Relaxed structures from a DFT study of interstitial H next to interstitial O in Y2O3 (Ia-3)

They can include metastable forms, forms that only their symmetry keeps from distorting, and reference structures, such as a clean host or a free molecule. Many lattices were held, and may come from another functional. Learned potentials proposed many of the starting structures, and made any amorphous part.

A supercell with the defect (1 H, 97 O and 64 Y atoms, charge +1), relaxed in r2SCAN:
162
Lattice="0 -10.6089 -10.6089 -10.6089 10.6089 0 10.6089 0 -10.6089" pbc="T T T"
Y 5.313 -5.345 -21.17
O 6.808 -6.71 -20.155
O 9.578 -9.109 -19.839
O 1.374 -1.033 -19.717
Y -2.295 0.012 -18.585
Y 7.607 -5.328 -18.529
Y 5.303 -2.652 -18.231
Y 0.007 2.662 -18.214
O 9.244 -6.35 -17.381
O 3.918 -4.26 -17.405
O 1.374 1.06 -17.386
O 6.342 -6.814 -17.282
O 1.033 -3.813 -17.291
O -1.014 -1.487 -17.32
O -1.494 1.38 -16.95
O 6.791 -3.934 -16.929
O 3.804 -1.377 -16.933
Y -2.571 -2.34 -16.008
Y 7.972 -7.588 -15.925
Y 5.293 -5.302 -15.913
Y 2.644 -2.998 -15.91
Y 0.02 0.011 -15.928
Y 5.303 0 -15.902
Y 2.656 2.326 -15.895
O 3.801 -6.691 -14.866
O -1.495 -3.93 -14.882
O 9.128 -3.926 -14.868
O 1.469 -1.378 -14.866
O -3.823 1.369 -14.927
O -4.457 -1.695 -14.699
O 3.934 -9.57 -14.456
O 4.252 -3.818 -14.535
O 6.347 -1.493 -14.533
O -1.435 -1.047 -14.484
O 1.036 1.498 -14.53
O -1.038 3.816 -14.527
O 6.679 -6.366 -14.414
O 1.368 -4.26 -14.413
O 3.923 1.058 -14.406
Y 5.281 -7.95 -13.618
Y -0.017 -2.662 -13.603
Y -2.862 0.187 -13.355
Y -2.298 -5.326 -13.255
Y 2.99 -5.303 -13.263
Y 2.303 0.001 -13.259
Y 7.615 -0.002 -13.261
Y -2.311 5.311 -13.259
Y 0.004 -7.967 -12.92
Y 5.301 -2.653 -12.923
Y 0.035 2.692 -12.914
Y -5.301 -2.706 -12.733
O 1.385 -6.357 -12.102
O 6.681 -4.259 -12.107
O -3.337 -1.571 -12.105
O 3.918 -1.05 -12.109
O -6.671 -1.015 -12.106
O -1.36 1.095 -12.13
O 1.397 4.286 -12.1
O 4.273 -6.82 -11.982
O -3.913 -4.35 -12.043
O -0.995 -3.87 -11.993
O 1.025 -1.491 -11.995
O -4.24 1.436 -12.014
O 6.351 1.493 -11.984
O 4.256 3.808 -11.975
O -1.042 6.804 -11.989
O 1.517 -9.231 -11.661
O 3.806 -3.935 -11.657
O 6.792 -1.378 -11.655
O -1.481 -6.7 -11.647
O 1.488 1.379 -11.648
O -1.49 3.938 -11.646
O -4.209 -1.68 -10.91
Y 0.01 -10.602 -10.613
Y 2.636 -7.589 -10.601
Y 0.028 -5.33 -10.605
Y 5.305 -5.296 -10.612
Y -7.967 -2.288 -10.586
Y 2.645 -2.315 -10.622
Y -0.009 -0.014 -10.613
Y 5.301 -0.005 -10.618
Y -5.45 0.151 -10.569
Y -2.661 2.329 -10.595
Y 7.964 2.301 -10.611
Y 2.649 2.991 -10.601
Y 0 5.315 -10.608
Y -2.652 7.621 -10.616
Y -2.573 -3.129 -10.536
O 1.502 -3.927 -9.557
O -1.482 -1.41 -9.571
O 3.809 1.369 -9.574
O -3.815 3.936 -9.562
O 1.501 6.688 -9.566
O -1.487 9.237 -9.578
O -6.866 1.428 -9.495
O 1.055 -6.796 -9.215
O -4.26 -3.896 -9.161
O 4.246 -1.497 -9.238
O -6.381 -1.449 -9.208
O -1.069 1.482 -9.249
O 1.031 3.811 -9.237
O -4.259 6.803 -9.236
O -1.343 -4.31 -9.073
O 1.368 -1.04 -9.13
O 6.681 1.029 -9.117
O -3.967 1.088 -9.116
O 3.916 4.237 -9.096
O -6.679 4.288 -9.112
O -1.377 6.353 -9.117
Y 0.012 -2.652 -8.287
Y 5.307 2.646 -8.313
Y -5.32 2.689 -8.261
Y 0.01 7.954 -8.319
Y -2.34 -0.019 -7.979
Y 2.971 0.001 -7.985
Y -2.992 5.308 -7.965
Y 2.302 5.302 -7.953
Y 2.317 -5.292 -7.944
Y -7.632 0 -7.91
Y -0.019 2.647 -7.627
Y -5.306 7.961 -7.634
O -3.938 -1.047 -6.798
O 1.363 1.044 -6.811
O -1.383 4.259 -6.801
O -6.673 6.362 -6.778
O -3.911 9.57 -6.809
O 1.056 -3.798 -6.667
O -1.056 -1.494 -6.691
O -6.35 1.505 -6.656
O 4.227 1.514 -6.712
O -4.261 3.831 -6.672
O 3.822 -1.362 -6.353
O -1.514 1.369 -6.371
O 1.48 3.924 -6.355
O -3.811 6.693 -6.356
O -9.107 3.938 -6.339
Y 5.273 0.091 -5.415
Y -2.657 -2.311 -5.302
Y -0.02 -0.001 -5.318
Y 2.62 2.316 -5.313
Y -2.651 2.988 -5.305
Y -10.594 5.312 -5.293
Y -5.289 5.302 -5.299
Y 0.001 5.294 -5.306
Y -7.958 7.629 -5.301
H -5.093 8.237 -4.438
O 1.485 -1.373 -4.275
O -3.811 1.378 -4.255
O -6.795 3.96 -4.249
O 1.039 1.49 -3.937
O -1.04 3.8 -3.929
O -6.265 6.886 -3.911
O -1.378 -1.044 -3.813
O -3.922 4.259 -3.814
O -9.197 6.36 -3.804
Y 0.001 -2.646 -2.995
Y -5.299 2.655 -2.985
Y 2.31 -0.004 -2.675
Y -7.598 5.315 -2.633
O -1.368 1.036 -1.495
O -9.552 9.12 -1.38
O -6.792 6.679 -1.002
